Relaxed structures from a DFT study of Mo on Si's site in Si (Fd-3m)

They can include metastable forms and reference structures, such as a clean host or a free molecule. Learned potentials proposed many of the starting structures, and made any amorphous part.

A periodic cell (MoSi255, net moment 2 μB), relaxed in DD-r2SCAN (8.5% exact exchange):
256
Lattice="-10.8755 10.8755 10.8755 10.8755 -10.8755 10.8755 10.8755 10.8755 -10.8755" pbc="T T T"
Si 9.516 9.517 -9.516
Si 10.878 8.16 -8.157
Si 8.156 10.876 -8.156
Si 9.521 6.802 -6.797
Si 6.796 9.516 -6.798
Si 5.437 5.439 -5.437
Si 10.875 5.438 -5.438
Si 8.156 8.157 -5.438
Si 4.078 4.091 -4.065
Si 9.516 4.079 -4.078
Si 6.797 6.798 -4.078
Si 12.234 6.796 -4.08
Si 4.077 9.516 -4.078
Si 9.514 9.516 -4.08
Si 6.792 12.235 -4.083
Si 4.078 14.952 -4.077
Si 5.437 2.719 -2.718
Si 10.875 2.718 -2.719
Si 16.312 2.719 -2.718
Si 2.717 5.447 -2.71
Si 8.156 5.438 -2.718
Si 13.592 5.429 -2.727
Si 5.436 8.157 -2.719
Si 10.874 8.156 -2.721
Si 2.718 10.876 -2.719
Si 8.147 10.874 -2.727
Si 5.437 13.594 -2.718
Si 2.72 16.305 -2.71
Si 4.078 1.36 -1.358
Si 9.521 1.36 -1.354
Si 14.953 1.359 -1.359
Si 1.359 4.08 -1.358
Si 6.797 4.079 -1.359
Si 12.234 4.077 -1.36
Si 4.078 6.802 -1.354
Si 9.516 6.798 -1.359
Si 14.953 6.784 -1.372
Si 1.359 9.517 -1.359
Si 6.795 9.516 -1.36
Si 4.078 12.234 -1.359
Si 9.502 12.235 -1.372
Si 1.359 14.949 -1.354
Si -0.001 0 0
Si 5.437 0 0
Si 10.878 -0.001 0.003
Si 16.31 0.001 0.003
Si 2.718 2.719 0
Si 8.156 2.718 0.001
Si 13.594 2.719 0
Si 0 5.438 0.001
Si 5.436 5.437 0.001
Si 10.874 5.436 0
Si 13.588 8.139 -0.018
Si 2.718 8.16 0.003
Si 8.154 8.156 0
Si -0.001 10.876 0
Si 5.437 10.875 0
Si 10.857 10.869 -0.018
Si 2.719 13.591 0.003
Si 0 16.314 0.001
Si 4.077 -1.358 1.359
Si 9.516 -1.359 1.36
Si 14.952 -1.36 1.361
Si 1.36 1.358 1.359
Si 6.796 1.359 1.36
Si 12.236 1.36 1.361
Si 17.672 1.359 1.36
Si -1.355 4.073 1.359
Si 4.077 4.078 1.36
Si 9.514 4.077 1.359
Si 14.954 4.078 1.359
Si 1.359 6.798 1.36
Si 6.795 6.796 1.359
Si 12.234 6.793 1.359
Si -1.359 9.516 1.359
Si 4.078 9.517 1.361
Si 9.511 9.516 1.359
Si 1.358 12.234 1.361
Si 6.796 12.235 1.359
Si -1.358 14.955 1.359
Si 4.078 14.953 1.36
Si 1.36 17.673 1.36
Si 5.434 -2.716 2.72
Si 10.875 -2.719 2.719
Si 16.313 -2.719 2.719
Si 2.718 0 2.719
Si 8.156 0 2.719
Si 13.594 0 2.719
Si 0.003 2.716 2.72
Si 5.434 2.716 2.719
Si 10.875 2.719 2.719
Si 16.313 2.719 2.719
Si -2.711 5.429 2.721
Si 2.718 5.438 2.719
Si 8.147 5.429 2.717
Si 13.594 5.436 2.719
Si 10.857 8.139 2.713
Si -0.001 8.156 2.719
Si 5.437 8.156 2.719
Si -2.717 10.876 2.719
Si 2.718 10.876 2.719
Si 8.154 10.876 2.719
Si -0.001 13.595 2.719
Si 5.437 13.595 2.719
Si -2.711 16.322 2.718
Si 2.718 16.313 2.719
Si 4.077 -4.078 4.078
Si 9.514 -4.077 4.079
Si 14.954 -4.078 4.079
Si 1.36 -1.358 4.079
Si 6.796 -1.359 4.078
Si 12.236 -1.36 4.077
Si -1.36 1.359 4.078
Si 4.077 1.358 4.079
Si 9.516 1.359 4.078
Si 14.952 1.36 4.077
Si -4.078 4.077 4.079
Si 1.36 4.078 4.078
Si 6.792 4.073 4.079
Si 12.234 4.078 4.079
Si -1.358 6.796 4.079
Si 4.078 6.798 4.078
Si 9.502 6.784 4.078
Si 14.954 6.793 4.079
Si -4.074 9.516 4.079
Si 1.358 9.517 4.077
Si 6.796 9.516 4.079
Si 12.18 9.462 4.132
Si -1.359 12.235 4.079
Si 4.078 12.234 4.077
Si 9.511 12.235 4.079
Si -4.066 14.967 4.078
Si 1.359 14.953 4.078
Si 5.436 -5.437 5.438
Si 10.874 -5.436 5.439
Si 2.718 -2.719 5.438
Si 8.156 -2.718 5.438
Si 13.594 -2.719 5.438
Si -0.001 0 5.438
Si 5.437 0 5.438
Si 10.878 0.001 5.435
Si 16.31 -0.001 5.435
Si -2.719 2.718 5.438
Si 2.719 2.719 5.438
Si 8.156 2.719 5.437
Si 13.594 2.719 5.438
Si -5.438 5.436 5.439
Si 0 5.437 5.438
Si 5.437 5.438 5.437
Si 10.875 5.437 5.438
Si -2.717 8.156 5.439
Si 2.719 8.16 5.435
Si 8.155 8.156 5.438
Si -0.001 10.875 5.438
Si 5.437 10.876 5.438
Si -2.718 13.595 5.438
Si 2.718 13.591 5.435
Si 13.6 8.139 5.456
Si -5.42 10.869 5.456
Si 10.857 10.882 5.456
Si 9.516 -6.798 6.797
Si 6.797 -4.079 6.797
Si 12.234 -4.077 6.799
Si 4.078 -1.36 6.797
Si 9.521 -1.36 6.792
Si 1.358 1.36 6.797
Si 6.798 1.36 6.796
Si 12.235 1.359 6.797
Si -1.36 4.079 6.797
Si 4.078 4.08 6.796
Si 9.515 4.078 6.798
Si -4.079 6.798 6.797
Si 1.359 6.802 6.792
Si 6.796 6.797 6.798
Si 12.235 6.784 6.81
Si -6.797 9.516 6.802
Si -1.358 9.516 6.799
Si 4.078 9.517 6.797
Si 9.503 9.516 6.81
Si -4.066 12.235 6.811
Si 1.359 12.234 6.797
Si 6.795 12.235 6.799
Si 4.078 14.949 6.792
Si 8.165 0.002 8.148
Si 2.72 5.447 8.148
Si 10.874 -8.156 8.159
Si 8.156 -5.438 8.157
Si 5.437 -2.719 8.156
Si 10.875 -2.718 8.157
Si 2.718 0 8.155
Si -0.001 2.719 8.156
Si 5.438 2.719 8.155
Si 10.876 2.719 8.157
Si -2.72 5.438 8.157
Si 8.156 5.437 8.157
Si -5.438 8.156 8.159
Si 0 8.157 8.157
Si 5.437 8.158 8.157
Si 10.875 8.156 8.158
Si -8.157 10.876 8.159
Si -2.711 10.874 8.166
Si 2.718 10.876 8.157
Si 8.147 10.877 8.166
Si 9.514 -9.516 9.518
Si 6.797 -6.798 9.516
Si 9.516 -4.079 9.516
Si 1.358 -1.36 9.512
Si 6.81 -1.359 9.503
Si 4.078 1.36 9.512
Si 9.517 1.36 9.515
Si -4.079 4.079 9.516
Si 1.359 4.091 9.503
Si 6.796 4.078 9.517
Si -6.797 6.796 9.518
Si -1.36 6.798 9.516
Si 4.078 6.799 9.515
Si 9.515 6.797 9.517
Si -9.517 9.516 9.517
Si -4.078 9.516 9.518
Si 1.36 9.516 9.517
Si 6.792 9.516 9.521
Si 8.156 -8.157 10.877
Si 5.437 -5.439 10.876
Si 8.157 -2.719 10.875
Si 5.455 0.006 10.858
Si -2.72 2.719 10.876
Si 2.725 2.737 10.858
Si 8.158 2.719 10.875
Si -5.439 5.437 10.877
Si -0.001 5.439 10.875
Si 5.438 5.44 10.875
Si -8.157 8.156 10.876
Si -2.719 8.157 10.877
Si 2.719 8.157 10.876
Si 8.156 8.158 10.876
Si 6.81 -4.091 12.235
Si 4.132 -1.414 12.181
Si 1.304 1.414 12.181
Si 6.801 1.36 12.235
Si -1.373 4.091 12.235
Si 4.078 4.083 12.235
Si -4.084 6.802 12.235
Si 1.358 6.798 12.235
Si 6.798 6.799 12.235
Si 5.455 -2.737 13.601
Mo 2.719 0 13.594
Si -0.019 2.737 13.601
Si 5.455 2.737 13.588
Si -2.728 5.447 13.596
Si 2.718 5.44 13.595
Si 4.132 1.414 15.009
Si -4.08 4.08 14.954
Si 1.358 4.083 14.955
Si -2.722 2.719 16.314
Si 2.712 2.737 16.332
Si 1.358 1.36 17.678

A periodic cell (MoSi255, charge -1, net moment 1 μB), relaxed in DD-r2SCAN (8.5% exact exchange):
256
Lattice="-10.8755 10.8755 10.8755 10.8755 -10.8755 10.8755 10.8755 10.8755 -10.8755" pbc="T T T"
Si 9.514 9.517 -9.516
Si 10.877 8.159 -8.157
Si 8.154 10.876 -8.156
Si 9.518 6.8 -6.798
Si 14.952 6.796 -6.796
Si 9.514 12.235 -6.796
Si 10.874 5.437 -5.438
Si 8.155 8.156 -5.438
Si 8.153 13.596 -5.439
Si 4.073 4.09 -4.059
Si 9.513 4.077 -4.079
Si 6.795 6.795 -4.079
Si 12.232 6.796 -4.079
Si 9.513 9.514 -4.079
Si 6.788 12.235 -4.086
Si 4.078 14.954 -4.075
Si 5.438 2.721 -2.715
Si 10.874 2.718 -2.719
Si 16.312 2.719 -2.718
Si 2.718 5.448 -2.706
Si 8.157 5.439 -2.717
Si 13.594 5.427 -2.731
Si 5.436 8.157 -2.719
Si 10.877 8.16 -2.718
Si 2.718 10.876 -2.718
Si 8.145 10.876 -2.731
Si 5.437 13.594 -2.718
Si 2.717 16.303 -2.706
Si 4.077 1.359 -1.359
Si 9.523 1.359 -1.351
Si 14.951 1.361 -1.358
Si 1.356 4.08 -1.358
Si 6.797 4.079 -1.357
Si 12.233 4.079 -1.362
Si 4.077 6.805 -1.351
Si 9.517 6.799 -1.359
Si 14.948 6.786 -1.377
Si 1.357 9.518 -1.358
Si 6.796 9.515 -1.362
Si 4.078 12.234 -1.358
Si 9.503 12.23 -1.378
Si 1.359 14.946 -1.351
Si -0.002 0 0
Si 5.437 0 0
Si 10.88 0 0.006
Si 16.307 0 0.006
Si 2.718 2.72 0
Si 8.158 2.72 0.002
Si 13.593 2.722 0.001
Si -0.002 5.439 0.001
Si 5.438 5.44 0.003
Si 10.879 5.441 0.001
Si 2.718 8.162 0.006
Si 8.159 8.161 0.001
Si 5.44 10.875 0.001
Si 2.718 13.589 0.006
Si -0.002 16.311 0.002
Si 4.076 -1.359 1.359
Si 9.517 -1.361 1.361
Si 14.95 -1.361 1.362
Si 1.359 1.359 1.359
Si 6.797 1.359 1.36
Si 12.236 1.361 1.362
Si 17.67 1.361 1.361
Si -1.357 4.075 1.361
Si 4.077 4.079 1.36
Si 9.517 4.081 1.359
Si 14.951 4.084 1.36
Si 1.357 6.799 1.361
Si 6.798 6.799 1.359
Si 12.239 6.803 1.354
Si 4.079 9.519 1.362
Si 9.521 9.522 1.354
Si 1.356 12.233 1.362
Si 6.801 12.234 1.36
Si 4.079 14.952 1.361
Si 1.359 17.672 1.36
Si 5.434 -2.717 2.72
Si 16.31 -2.722 2.72
Si 2.718 0 2.719
Si 8.157 0 2.719
Si 13.593 0 2.719
Si 0.001 2.717 2.72
Si 5.434 2.717 2.719
Si 10.876 2.722 2.72
Si 16.31 2.722 2.719
Si -2.715 5.433 2.719
Si 2.718 5.439 2.719
Si 8.15 5.433 2.72
Si 13.593 5.445 2.719
Si 10.865 8.147 2.71
Si -0.004 8.158 2.719
Si 5.44 8.158 2.72
Si 2.718 10.876 2.719
Si 8.163 10.876 2.719
Si -0.004 13.593 2.72
Si 5.44 13.593 2.719
Si -2.715 16.318 2.72
Si 2.718 16.312 2.719
Si 9.517 -4.081 4.08
Si 1.359 -1.359 4.079
Si 6.797 -1.359 4.079
Si 12.236 -1.361 4.077
Si 17.67 -1.361 4.078
Si 4.076 1.359 4.079
Si 9.517 1.361 4.078
Si 14.95 1.361 4.077
Si -4.081 4.081 4.08
Si 1.359 4.079 4.079
Si 6.793 4.075 4.077
Si 12.235 4.084 4.079
Si -1.363 6.799 4.08
Si 4.079 6.799 4.078
Si 9.509 6.792 4.073
Si -4.085 9.522 4.085
Si 1.356 9.519 4.077
Si 6.801 9.517 4.079
Si 12.197 9.479 4.102
Si -1.366 12.234 4.079
Si 4.079 12.233 4.077
Si -4.074 14.959 4.073
Si 1.357 14.952 4.078
Si 2.718 -2.72 5.439
Si 8.158 -2.72 5.436
Si 13.593 -2.722 5.438
Si -0.002 0 5.439
Si 5.437 0 5.439
Si 10.88 0 5.433
Si 16.307 0 5.433
Si 2.718 2.72 5.439
Si 8.156 2.719 5.437
Si 13.594 2.722 5.438
Si -0.002 5.44 5.436
Si 5.437 5.439 5.437
Si 10.876 5.443 5.44
Si 16.308 5.441 5.438
Si -2.723 8.161 5.438
Si 2.718 8.162 5.433
Si 8.16 8.158 5.44
Si -0.004 10.875 5.438
Si 5.439 10.876 5.438
Si -2.725 13.593 5.44
Si 2.718 13.589 5.433
Si 8.158 13.59 5.438
Si -5.441 16.308 5.44
Si 5.438 16.311 5.436
Si 13.584 8.147 5.456
Si -5.429 10.886 5.456
Si 10.865 10.866 5.457
Si 9.517 -6.799 6.797
Si 6.797 -4.079 6.796
Si 12.233 -4.079 6.801
Si 4.077 -1.359 6.798
Si 9.522 -1.359 6.79
Si 14.951 -1.361 6.796
Si 1.359 1.359 6.798
Si 6.798 1.361 6.797
Si 12.235 1.361 6.796
Si -1.362 4.079 6.796
Si 4.079 4.08 6.797
Si 9.516 4.081 6.796
Si -4.081 6.799 6.797
Si 1.359 6.805 6.79
Si 6.798 6.799 6.796
Si 12.238 6.786 6.816
Si -6.799 9.517 6.798
Si -1.361 9.515 6.801
Si 4.078 9.518 6.797
Si 9.503 9.521 6.816
Si -4.068 12.231 6.816
Si 1.357 12.234 6.797
Si 6.796 12.236 6.801
Si 4.077 14.946 6.79
Si 8.166 -0.001 8.145
Si 2.717 5.448 8.145
Si 8.157 -5.439 8.156
Si 5.438 -2.721 8.153
Si 10.874 -2.718 8.158
Si 2.718 0 8.157
Si -0.003 2.72 8.153
Si 5.434 2.716 8.158
Si 10.875 2.719 8.157
Si -2.721 5.439 8.156
Si 8.154 5.436 8.158
Si -5.442 8.16 8.156
Si -0.001 8.157 8.158
Si 5.436 8.157 8.157
Si 10.873 8.155 8.161
Si -8.158 10.876 8.157
Si -2.709 10.876 8.17
Si 2.718 10.876 8.157
Si 8.145 10.875 8.17
Si 9.513 -9.514 9.518
Si 6.795 -6.795 9.518
Si 9.513 -4.077 9.518
Si 1.359 -1.359 9.516
Si 6.808 -1.355 9.498
Si 4.077 1.359 9.516
Si 9.515 1.36 9.513
Si -4.077 4.077 9.518
Si 1.363 4.089 9.498
Si 6.794 4.076 9.517
Si -6.796 6.796 9.518
Si -1.359 6.795 9.518
Si 4.078 6.797 9.514
Si 9.514 6.796 9.519
Si -9.517 9.516 9.516
Si -4.078 9.514 9.518
Si 1.36 9.515 9.518
Si 6.788 9.517 9.524
Si 8.155 -8.156 10.877
Si 5.435 -5.433 10.874
Si 2.727 -2.728 10.858
Si 8.151 -2.717 10.874
Si -0.011 0.01 10.858
Si 5.446 -0.01 10.858
Si 10.872 0 10.876
Si -2.715 2.717 10.874
Si 2.708 2.728 10.858
Si 8.153 2.714 10.877
Si -5.438 5.437 10.877
Si 0.001 5.433 10.875
Si 5.432 5.435 10.877
Si -8.158 8.156 10.876
Si -2.719 8.156 10.877
Si 2.718 8.154 10.876
Si 8.153 8.156 10.878
Si 6.802 -4.084 12.242
Si 4.113 -1.396 12.214
Si 9.51 -1.358 12.235
Si 1.322 1.396 12.213
Si 6.79 1.354 12.23
Si -1.366 4.084 12.242
Si 4.072 4.073 12.23
Si 9.513 4.076 12.235
Si -4.083 6.8 12.237
Si 1.36 6.792 12.236
Si 6.794 6.795 12.235
Si 5.446 -2.728 13.604
Mo 2.717 0 13.595
Si 8.148 0 13.595
Si -0.011 2.728 13.604
Si 5.446 2.728 13.586
Si -2.725 5.443 13.595
Si 2.718 5.43 13.595
Si 0.001 8.153 13.594
Si 4.072 -4.073 14.96
Si -1.355 1.354 14.96
Si 4.113 1.395 14.976
Si -4.077 4.076 14.955
Si 1.364 4.072 14.96
Si 4.076 6.792 14.954
Si 2.727 2.728 16.332
Si 0.004 5.435 16.313
Si 1.359 1.359 17.674
Si 0.002 2.716 19.032

A periodic cell (MoSi255, net moment 2 μB), relaxed in r2SCAN:
256
Lattice="-10.8885 10.8885 10.8885 10.8885 -10.8885 10.8885 10.8885 10.8885 -10.8885" pbc="T T T"
Si 9.527 9.528 -9.527
Si 10.891 8.169 -8.167
Si 8.166 10.888 -8.166
Si 9.532 6.81 -6.805
Si 6.804 9.528 -6.806
Si 5.444 5.445 -5.444
Si 10.888 5.444 -5.445
Si 8.165 8.167 -5.445
Si 4.083 4.096 -4.07
Si 9.527 4.084 -4.083
Si 6.805 6.806 -4.083
Si 12.249 6.804 -4.084
Si 4.082 9.528 -4.083
Si 9.526 9.527 -4.084
Si 6.8 12.25 -4.088
Si 4.083 14.97 -4.082
Si 5.444 2.722 -2.721
Si 10.888 2.721 -2.722
Si 16.331 2.722 -2.722
Si 8.166 5.445 -2.721
Si 13.608 5.436 -2.731
Si 2.72 5.453 -2.713
Si 5.443 8.167 -2.722
Si 10.887 8.166 -2.724
Si 2.722 10.889 -2.722
Si 8.157 10.887 -2.731
Si 5.443 13.61 -2.722
Si 2.723 16.324 -2.713
Si 4.083 1.361 -1.36
Si 9.532 1.361 -1.356
Si 14.97 1.361 -1.36
Si 1.36 4.084 -1.359
Si 6.805 4.084 -1.36
Si 12.249 4.082 -1.362
Si 4.083 6.81 -1.356
Si 9.527 6.806 -1.36
Si 14.971 6.792 -1.374
Si 1.361 9.528 -1.36
Si 6.803 9.527 -1.362
Si 4.083 12.249 -1.36
Si 9.514 12.249 -1.374
Si 1.36 14.967 -1.356
Si -0.001 0 0
Si 5.444 0 0
Si 10.891 -0.001 0.003
Si 16.329 0.001 0.003
Si 2.721 2.722 0
Si 8.165 2.721 0.001
Si 13.61 2.722 0
Si 0 5.445 0.001
Si 5.443 5.444 0.001
Si 10.887 5.442 0
Si 13.604 8.149 -0.017
Si 2.721 8.169 0.003
Si 8.164 8.166 0
Si -0.001 10.889 0
Si 5.444 10.888 0
Si 10.87 10.882 -0.017
Si 2.722 13.608 0.003
Si 0 16.333 0.001
Si 4.081 -1.36 1.361
Si 9.527 -1.361 1.362
Si 14.97 -1.362 1.362
Si 1.362 1.36 1.361
Si 6.804 1.36 1.361
Si 12.25 1.362 1.363
Si 17.693 1.361 1.362
Si -1.357 4.078 1.361
Si 4.082 4.083 1.361
Si 9.526 4.082 1.361
Si 14.971 4.083 1.361
Si 1.361 6.806 1.362
Si 6.803 6.804 1.361
Si 12.249 6.801 1.361
Si -1.361 9.527 1.361
Si 4.083 9.529 1.363
Si 9.522 9.527 1.361
Si 1.36 12.248 1.363
Si 6.804 12.25 1.361
Si -1.36 14.973 1.361
Si 4.083 14.971 1.362
Si 1.361 17.694 1.361
Si 5.441 -2.719 2.723
Si 10.888 -2.722 2.723
Si 16.332 -2.722 2.722
Si 2.722 0 2.722
Si 8.166 0 2.722
Si 13.61 0 2.722
Si 0.002 2.719 2.723
Si 5.441 2.719 2.722
Si 10.888 2.722 2.722
Si 16.332 2.722 2.723
Si -2.714 5.436 2.724
Si 2.722 5.444 2.722
Si 8.157 5.436 2.721
Si 13.61 5.442 2.722
Si 10.87 8.149 2.716
Si -0.001 8.166 2.723
Si 5.444 8.166 2.722
Si -2.721 10.889 2.722
Si 2.722 10.888 2.722
Si 8.164 10.888 2.722
Si -0.001 13.611 2.722
Si 5.444 13.611 2.723
Si -2.714 16.341 2.721
Si 2.722 16.333 2.722
Si 4.082 -4.083 4.083
Si 9.526 -4.082 4.084
Si 14.971 -4.082 4.084
Si 1.362 -1.36 4.084
Si 6.804 -1.36 4.083
Si 12.25 -1.362 4.082
Si -1.361 1.36 4.083
Si 4.081 1.36 4.084
Si 9.527 1.361 4.083
Si 14.97 1.362 4.082
Si -4.083 4.082 4.084
Si 1.361 4.083 4.083
Si 6.8 4.078 4.084
Si 12.249 4.083 4.084
Si -1.36 6.804 4.084
Si 4.083 6.806 4.083
Si 9.514 6.792 4.083
Si 14.972 6.801 4.084
Si -4.079 9.527 4.084
Si 1.36 9.529 4.082
Si 6.804 9.527 4.084
Si 12.196 9.475 4.136
Si -1.361 12.25 4.084
Si 4.083 12.248 4.082
Si 9.522 12.25 4.084
Si -4.071 14.985 4.083
Si 1.361 14.971 4.083
Si 5.443 -5.444 5.444
Si 10.887 -5.442 5.445
Si 2.721 -2.722 5.444
Si 8.165 -2.721 5.444
Si 13.61 -2.722 5.445
Si -0.001 0 5.444
Si 5.444 0 5.444
Si 10.891 0.001 5.441
Si 16.329 -0.001 5.441
Si -2.722 2.721 5.444
Si 2.722 2.722 5.444
Si 8.166 2.722 5.444
Si 13.61 2.722 5.445
Si -5.444 5.442 5.445
Si 0 5.444 5.444
Si 5.443 5.445 5.444
Si 10.888 5.443 5.445
Si -2.721 8.166 5.445
Si 2.722 8.169 5.441
Si 8.165 8.166 5.445
Si -0.001 10.888 5.445
Si 5.444 10.889 5.445
Si -2.722 13.611 5.445
Si 2.721 13.608 5.441
Si 13.616 8.149 5.462
Si -5.427 10.882 5.462
Si 10.87 10.895 5.462
Si 9.527 -6.806 6.805
Si 6.805 -4.084 6.805
Si 12.249 -4.082 6.807
Si 4.083 -1.361 6.805
Si 9.532 -1.361 6.801
Si 1.36 1.361 6.805
Si 6.806 1.361 6.804
Si 12.25 1.361 6.805
Si -1.362 4.084 6.805
Si 4.083 4.084 6.804
Si 9.526 4.083 6.806
Si -4.084 6.806 6.805
Si 1.36 6.81 6.801
Si 6.804 6.805 6.806
Si 12.249 6.792 6.818
Si -6.805 9.527 6.81
Si -1.36 9.527 6.807
Si 4.083 9.528 6.805
Si 9.514 9.528 6.818
Si -4.071 12.249 6.818
Si 1.361 12.249 6.805
Si 6.803 12.25 6.807
Si 4.083 14.967 6.8
Si 10.887 -8.166 8.169
Si 8.166 -5.445 8.166
Si 5.444 -2.722 8.166
Si 10.888 -2.721 8.167
Si 2.722 0 8.165
Si 8.174 0.002 8.158
Si -0.001 2.722 8.166
Si 5.444 2.723 8.165
Si 10.889 2.722 8.166
Si -2.723 5.445 8.166
Si 8.165 5.444 8.167
Si 2.723 5.453 8.158
Si -5.444 8.166 8.169
Si 0 8.167 8.167
Si 5.443 8.167 8.166
Si 10.888 8.166 8.168
Si -8.167 10.889 8.168
Si -2.714 10.887 8.175
Si 2.722 10.888 8.167
Si 8.157 10.89 8.175
Si 9.526 -9.527 9.529
Si 6.805 -6.806 9.527
Si 9.527 -4.084 9.527
Si 1.36 -1.361 9.523
Si 6.818 -1.361 9.515
Si 4.083 1.361 9.523
Si 9.528 1.361 9.526
Si -4.084 4.084 9.527
Si 1.361 4.096 9.515
Si 6.804 4.083 9.528
Si -6.805 6.804 9.529
Si -1.362 6.806 9.527
Si 4.083 6.807 9.526
Si 9.527 6.805 9.528
Si -9.528 9.527 9.528
Si -4.083 9.527 9.529
Si 1.361 9.528 9.528
Si 6.8 9.527 9.533
Si 8.165 -8.167 10.89
Si 5.444 -5.445 10.888
Si 8.167 -2.722 10.888
Si 5.461 0.006 10.871
Si -2.724 2.722 10.888
Si 2.728 2.74 10.871
Si 8.168 2.723 10.888
Si -5.445 5.444 10.89
Si -0.001 5.445 10.888
Si 5.444 5.446 10.888
Si -8.167 8.166 10.889
Si -2.722 8.167 10.89
Si 2.722 8.166 10.889
Si 8.166 8.167 10.889
Si 6.818 -4.096 12.25
Si 4.136 -1.414 12.197
Si 1.308 1.414 12.197
Si 6.809 1.361 12.249
Si -1.375 4.096 12.25
Si 4.083 4.088 12.249
Si -4.089 6.81 12.25
Si 1.36 6.806 12.249
Si 6.806 6.807 12.249
Si 5.461 -2.74 13.617
Mo 2.722 0 13.611
Si -0.018 2.74 13.617
Si 5.461 2.74 13.605
Si 2.722 5.446 13.611
Si -2.731 5.453 13.613
Si 4.136 1.414 15.025
Si -4.085 4.084 14.972
Si 1.36 4.088 14.972
Si -2.725 2.723 16.333
Si 2.715 2.74 16.351
Si 1.36 1.361 17.699
